Relaxed point defects in ScSbS3 (P21/m)

Each is one defect in a periodic cell, named by the atoms that it adds and removes. Nearby atoms may have rearranged, and its site needn't be the most stable one. Unless it was free, the lattice is the bulk crystal's, which may come from another functional.

One interstitial Sc atom (S30Sb10Sc11, charge +2, atomic moments summing to 0.6 μB), loosely relaxed in r2SCAN+rVV10:
51
Lattice="-6.814 7.4893 0.0096 6.8988 0 -9.1215 -6.7291 -3.7446 -9.1023" pbc="T T T"
Sc 0.628 -2.849 -16.722
Sb -2.848 -0.983 -16.357
S -0.393 -0.991 -15.215
S -3.909 0.933 -15.152
S -7.29 2.842 -15.244
Sc 1.723 -0.993 -13.667
S 4.019 -0.96 -12.22
S -2.592 -0.904 -12.167
S -9.402 2.823 -12.201
S 0.78 0.855 -12.126
S -6.072 0.966 -12.124
S -2.659 2.846 -12.14
S -6.025 4.709 -12.055
Sb -3.845 -2.802 -10.969
Sb -3.864 0.927 -10.902
Sc -7.175 -0.965 -10.83
Sb 3.034 0.969 -10.803
Sc -0.374 2.844 -10.801
Sc -7.193 2.78 -10.717
Sb -3.781 4.615 -10.706
Sc -0.413 -0.92 -10.631
S -1.281 4.711 -9.375
S 5.439 0.913 -9.338
S -8.253 0.968 -9.191
S -1.37 1.004 -9.213
S -8.185 4.673 -9.177
S -5.299 -0.951 -9.094
S -12.067 2.791 -9.073
S -5.26 2.819 -8.99
S 1.601 2.793 -8.996
S 1.522 -0.933 -8.944
Sc -6.274 0.891 -7.53
Sc 0.55 4.708 -7.5
Sb -2.808 -0.927 -7.382
Sc 0.516 0.953 -7.442
Sb -9.493 2.702 -7.369
Sc -6.267 4.7 -7.419
Sb -2.816 6.529 -7.229
Sb -2.666 3.015 -7.104
S -0.667 -0.921 -6.099
S -7.376 2.753 -6.097
S -10.89 4.709 -6.084
S -4.204 0.749 -6.036
S 2.757 0.93 -5.981
S -0.437 2.887 -6.026
S -4.023 4.775 -5.886
S 0.698 0.944 -3.101
S -2.733 2.753 -3.093
S -6.13 4.642 -3.116
Sb -3.944 4.697 -1.902
Sc -7.211 6.543 -1.743

One interstitial Sc atom (S30Sb10Sc11, charge +3), loosely relaxed in HSE06:
51
Lattice="-6.814 7.4893 0.0096 6.8988 0 -9.1215 -6.7291 -3.7446 -9.1023" pbc="T T T"
Sc 0.575 -2.823 -16.641
Sb -2.672 -0.964 -16.445
S -0.459 -0.908 -15.295
S -7.308 2.823 -15.256
S -3.871 0.944 -15.241
S -9.412 2.808 -12.272
S -2.708 -0.978 -12.188
S 4.238 -1.039 -12.179
S -6.07 0.872 -12.192
S 0.721 0.964 -12.157
S -2.567 2.878 -12.177
S -5.975 4.679 -12.156
Sb -3.861 -2.875 -10.992
Sb -3.975 0.795 -10.948
Sb 2.803 1.047 -10.891
Sb -3.857 4.675 -10.888
Sc -7.208 -0.984 -10.829
Sc -0.37 -0.973 -10.798
Sc -7.153 2.814 -10.823
Sc -0.387 2.787 -10.716
S -8.23 0.938 -9.345
S 5.453 0.952 -9.257
S -8.153 4.658 -9.31
S -1.352 0.896 -9.233
S -1.324 4.662 -9.195
S -5.243 -0.907 -9.112
S 1.541 -0.938 -9.061
S 1.623 2.737 -9.118
S -5.287 2.764 -9.051
S -12.073 2.809 -8.965
Sc -6.224 0.912 -7.555
Sc -6.221 4.662 -7.632
Sb -2.791 -0.898 -7.496
Sc 0.594 0.954 -7.547
Sb -9.652 2.752 -7.471
Sc 0.552 4.699 -7.481
Sb -2.749 2.821 -7.389
Sb -2.777 6.54 -7.352
S -0.616 -0.995 -6.179
S -3.972 0.891 -6.179
S -7.43 2.845 -6.176
S -0.565 2.779 -6.187
S 2.838 0.93 -6.119
S -10.644 4.659 -6.078
S -3.989 4.661 -6.149
Sc -8.394 4.663 -4.585
S -2.784 2.802 -3.101
S 0.671 0.872 -3.032
S -6.284 4.667 -3.041
Sb -3.774 4.721 -1.898
Sc -7.266 6.546 -1.574

One interstitial Sc atom (S30Sb10Sc11, charge +2, atomic moments summing to 0.6 μB), loosely relaxed in HSE06:
51
Lattice="-6.814 7.4893 0.0096 6.8988 0 -9.1215 -6.7291 -3.7446 -9.1023" pbc="T T T"
Sc 0.614 -2.85 -16.751
Sb -2.853 -1.01 -16.418
S -0.421 -1.003 -15.254
S -7.304 2.828 -15.294
S -3.882 0.903 -15.222
Sc 1.695 -1.036 -13.681
S 3.971 -0.982 -12.209
S -2.622 -0.89 -12.113
S 0.795 0.834 -12.107
S -6.055 0.977 -12.058
S -9.414 2.824 -12.135
S -2.688 2.839 -12.103
S -6.014 4.708 -12.004
Sb -3.83 -2.791 -10.929
Sb -3.87 0.933 -10.851
Sc -7.177 -0.969 -10.809
Sb 3.03 0.958 -10.824
Sc -0.373 2.839 -10.806
Sc -7.195 2.79 -10.663
Sb -3.775 4.61 -10.692
Sc -0.423 -0.917 -10.596
S 5.454 0.894 -9.375
S -1.25 4.735 -9.441
S -8.246 0.974 -9.163
S -1.351 1.028 -9.23
S -8.184 4.676 -9.164
S -5.32 -0.937 -9.076
S -12.057 2.794 -9.085
S -5.269 2.823 -8.952
S 1.593 2.782 -9.008
S 1.502 -0.932 -8.934
Sc 0.547 4.704 -7.55
Sc -6.276 0.906 -7.514
Sc 0.499 0.95 -7.466
Sb -9.475 2.669 -7.392
Sc -6.288 4.709 -7.425
Sb -2.836 -0.91 -7.335
Sb -2.812 6.505 -7.266
Sb -2.64 3.089 -7.158
S -0.689 -0.913 -6.102
S -7.397 2.755 -6.1
S -0.446 2.91 -6.069
S -10.891 4.71 -6.122
S -4.203 0.723 -6.003
S 2.783 0.92 -6.046
S -4.004 4.796 -5.909
S 0.747 0.969 -3.077
S -2.742 2.759 -3.065
S -6.079 4.635 -3.102
Sb -3.936 4.689 -1.869
Sc -7.166 6.554 -1.765

One interstitial Sc atom (S30Sb10Sc11, charge +1), loosely relaxed in HSE06:
51
Lattice="-6.814 7.4893 0.0096 6.8988 0 -9.1215 -6.7291 -3.7446 -9.1023" pbc="T T T"
Sc 0.611 -2.845 -16.745
Sb -3.003 -1.071 -16.381
S -3.916 0.964 -15.273
S -0.35 -1.008 -15.234
S -7.181 2.812 -15.233
Sc 1.725 -1.038 -13.728
S 4.025 -0.992 -12.216
S -2.591 -0.886 -12.116
S 0.856 0.809 -12.129
S -6.025 0.961 -12.052
S -9.386 2.841 -12.141
S -2.681 2.817 -12.144
S -5.965 4.699 -12.014
Sb -3.8 -2.779 -10.927
Sc -0.331 2.79 -10.92
Sc -7.161 -0.97 -10.786
Sb -3.833 0.929 -10.843
Sb 3.089 0.938 -10.787
Sc -7.162 2.783 -10.665
Sb -3.717 4.615 -10.71
Sc -0.362 -0.925 -10.598
S -1.157 4.678 -9.6
S 5.476 0.856 -9.397
S -1.304 1.024 -9.297
S -8.224 0.965 -9.173
S -8.145 4.684 -9.187
S -5.307 -0.941 -9.067
S -12.049 2.798 -9.109
S -5.27 2.825 -8.956
S 1.63 2.788 -9.034
S 1.559 -0.937 -8.914
Sc 0.5 4.722 -7.57
Sc -6.259 0.911 -7.506
Sc 0.514 0.972 -7.457
Sb -2.807 -0.874 -7.365
Sb -9.475 2.663 -7.439
Sc -6.274 4.71 -7.418
Sb -2.644 3.344 -7.209
Sb -2.688 6.201 -7.174
S -10.853 4.721 -6.169
S -0.682 -0.911 -6.112
S -7.412 2.755 -6.11
S -0.496 2.927 -6.098
S -4.139 0.752 -6.022
S 2.54 1.122 -5.96
S -4.13 4.739 -5.745
S 0.777 0.995 -3.074
S -6.017 4.637 -3.14
S -2.702 2.744 -3.041
Sb -3.903 4.691 -1.874
Sc -7.122 6.555 -1.818

One interstitial Sc atom (S30Sb10Sc11, atomic moments summing to 0.5 μB), relaxed in HSE06:
51
Lattice="-6.814 7.4893 0.0096 6.8988 0 -9.1215 -6.7291 -3.7446 -9.1023" pbc="T T T"
Sc 0.548 -2.828 -16.703
Sb -2.931 -0.835 -16.425
S -0.374 -0.879 -15.292
S -7.425 2.804 -15.319
S -4.072 0.838 -15.216
S -4.529 4.342 -14.938
Sc 1.916 -0.902 -13.899
S 4.034 -0.903 -12.262
S -2.655 -0.974 -12.178
S -5.989 0.879 -12.197
S 0.813 0.873 -12.169
S -9.498 2.789 -12.226
S -2.66 2.818 -12.153
S -6 4.789 -12.159
Sb -3.85 -2.827 -10.916
Sb -3.858 0.872 -10.909
Sb 3.019 0.986 -10.866
Sc -7.184 2.724 -10.909
Sc -7.142 -0.933 -10.769
Sc -0.403 2.812 -10.794
Sb -3.843 4.611 -10.836
Sc -0.405 -0.918 -10.736
S 5.436 0.921 -9.389
S -8.171 0.963 -9.366
S -8.064 4.586 -9.443
S -1.351 0.95 -9.32
S -1.38 4.646 -9.321
S -5.257 2.822 -9.187
S 1.517 -0.917 -9.083
S -5.22 -0.942 -9.046
S -12.123 2.774 -9.045
S 1.563 2.782 -9.034
Sc 0.513 0.911 -7.552
Sc -6.309 0.976 -7.633
Sc -6.226 4.687 -7.589
Sc 0.533 4.666 -7.496
Sb -2.814 6.55 -7.429
Sb -2.837 2.708 -7.312
Sb -9.45 3.496 -7.342
Sb -2.504 -1.252 -6.705
S 2.797 0.903 -6.162
S -0.655 2.755 -6.165
S -7.366 2.878 -6.218
S -3.953 4.687 -6.2
S -0.173 -0.982 -6.022
S -4.455 1.347 -5.95
S -2.731 2.808 -3.055
S 0.725 0.919 -3.031
S -6.115 4.633 -3.018
Sb -3.917 4.707 -1.813
Sc -7.192 6.532 -1.663

One interstitial Sc atom (S30Sb10Sc11, charge -1), loosely relaxed in HSE06:
51
Lattice="-6.814 7.4893 0.0096 6.8988 0 -9.1215 -6.7291 -3.7446 -9.1023" pbc="T T T"
Sc 0.655 -2.835 -16.606
S -7.477 2.865 -15.294
S -0.18 -0.935 -15.208
Sb -3.601 -0.108 -15.215
S -4.599 2.115 -14.715
Sc 1.844 -0.894 -13.769
S 4.11 -0.968 -12.183
S -9.454 2.758 -12.16
S -5.929 4.7 -12.172
S -2.638 -1.003 -12.111
S -6.007 0.866 -12.118
S 0.873 0.858 -12.123
S -2.613 2.785 -12.114
Sb -3.838 -2.892 -10.872
Sb -3.84 0.878 -10.885
Sc -7.167 -1.004 -10.76
Sc -7.182 2.717 -10.8
Sc -0.308 2.805 -10.782
Sb -3.748 4.629 -10.822
Sc -0.392 -0.998 -10.725
Sb 3.011 0.984 -10.669
S -8.109 0.9 -9.358
S -1.281 0.932 -9.345
S 5.483 0.908 -9.296
S -8.153 4.613 -9.299
S -1.3 4.613 -9.271
S 1.607 2.726 -9.151
S -5.26 -1.001 -9.095
S 1.486 -1.017 -9.075
S -5.262 2.78 -9.123
S -12.071 2.789 -9.027
Sc -6.246 0.892 -7.598
Sb -2.733 -0.919 -7.459
Sc 0.62 0.882 -7.533
Sc -6.293 4.597 -7.543
Sb -2.653 2.902 -7.446
Sc 0.677 4.722 -7.363
Sb -2.875 6.628 -7.374
Sb -9.603 2.186 -7.256
S -0.615 -0.978 -6.213
S -3.975 0.935 -6.195
S -7.296 2.701 -6.2
S -0.573 2.786 -6.173
S -3.926 4.599 -6.195
S 2.635 0.631 -6.084
S -10.765 4.943 -6.13
S 0.715 0.879 -3.019
S -2.774 2.742 -2.98
S -6.083 4.667 -3.01
Sb -3.922 4.655 -1.747
Sc -7.203 6.539 -1.623

One interstitial Sc atom (S30Sb10Sc11, charge -2, atomic moments summing to 0.5 μB), loosely relaxed in HSE06:
51
Lattice="-6.814 7.4893 0.0096 6.8988 0 -9.1215 -6.7291 -3.7446 -9.1023" pbc="T T T"
Sc 0.501 -2.872 -16.68
Sb -2.885 -0.86 -16.438
S -0.481 -0.936 -15.278
S -3.996 0.882 -15.303
S -7.42 2.721 -15.322
S -4.577 4.281 -14.912
Sc 1.929 -0.912 -13.875
S 4.025 -0.958 -12.186
S -2.667 -0.947 -12.171
S -9.48 2.852 -12.222
S -5.952 0.896 -12.148
S 0.839 0.862 -12.144
S -2.679 2.775 -12.139
S -5.963 4.756 -12.133
Sb -3.831 -2.808 -10.891
Sc -7.172 2.761 -10.868
Sc -0.365 2.831 -10.87
Sc -7.143 -0.926 -10.758
Sc -0.362 -0.925 -10.777
Sb -3.832 0.884 -10.842
Sb 3.043 0.986 -10.812
Sb -3.803 4.574 -10.732
S -8.013 4.665 -9.455
S 5.437 0.914 -9.416
S -8.221 0.973 -9.398
S -1.227 0.981 -9.407
S -1.335 4.645 -9.398
S 1.574 -0.933 -9.136
S -12.148 2.778 -9.095
S -5.304 2.79 -9.144
S 1.613 2.809 -9.147
S -5.294 -0.947 -8.981
Sc 0.62 0.932 -7.583
Sc -6.439 0.994 -7.588
Sc 0.567 4.63 -7.536
Sc -6.166 4.692 -7.547
Sb -9.595 3.845 -7.424
Sb -2.845 6.407 -7.39
Sb -2.742 1.975 -7.184
Sb -2.565 -0.819 -6.582
S -0.422 2.728 -6.256
S -7.578 3.002 -6.279
S 2.842 0.892 -6.183
S -3.993 4.657 -6.23
S -0.176 -0.919 -6.065
S -4.812 1.373 -5.806
S -2.71 2.809 -3.06
S -6.096 4.664 -3.09
S 0.76 0.949 -3.03
Sb -3.915 4.722 -1.847
Sc -7.212 6.528 -1.706

One interstitial Sc atom (S30Sb10Sc11, charge -3), relaxed in HSE06:
51
Lattice="-6.814 7.4893 0.0096 6.8988 0 -9.1215 -6.7291 -3.7446 -9.1023" pbc="T T T"
Sc 0.457 -2.858 -16.515
Sb -2.979 -0.874 -16.395
S -7.501 2.682 -15.271
S -4.133 0.82 -15.22
S -0.491 -0.899 -15.103
S -4.522 4.25 -14.843
Sc 1.98 -0.893 -13.878
S -2.468 -1.005 -12.529
S -9.267 2.611 -12.29
S -2.45 3.028 -12.269
S 4.068 -0.888 -12.173
S -6.07 0.809 -12.204
S 0.915 0.89 -12.165
S -5.907 4.735 -12.158
Sb -3.926 0.437 -11.056
Sb -3.915 -2.393 -11.012
Sc -0.319 -0.94 -10.857
Sc -7.171 2.718 -10.871
Sc -0.336 2.904 -10.939
Sb 3.097 1.002 -10.793
Sb -3.69 4.494 -10.83
Sc -7.042 -0.924 -10.596
S -1.23 0.992 -9.538
S -8.034 4.673 -9.525
S -1.314 4.654 -9.375
S 5.462 0.923 -9.322
S -8.189 0.964 -9.284
S 1.542 -0.927 -9.145
S -5.311 2.728 -9.12
S -12.174 2.803 -8.964
S 1.596 2.807 -9.025
S -5.331 -0.916 -8.553
Sc -6.181 4.673 -7.656
Sc 0.525 0.879 -7.646
Sb -2.828 1.999 -7.453
Sb -9.647 3.857 -7.478
Sc 0.496 4.635 -7.514
Sc -6.483 1.031 -7.433
Sb -2.892 6.415 -7.415
Sb -2.599 -0.858 -6.653
S -0.712 2.629 -6.286
S -7.623 3.091 -6.275
S -4.021 4.623 -6.31
S 2.736 0.853 -6.186
S -0.235 -0.956 -6.08
S -4.643 1.46 -5.755
S 0.641 1 -3.038
S -2.629 2.792 -2.951
S -5.997 4.754 -3.047
Sb -3.774 4.811 -1.837
Sc -7.147 6.557 -1.63
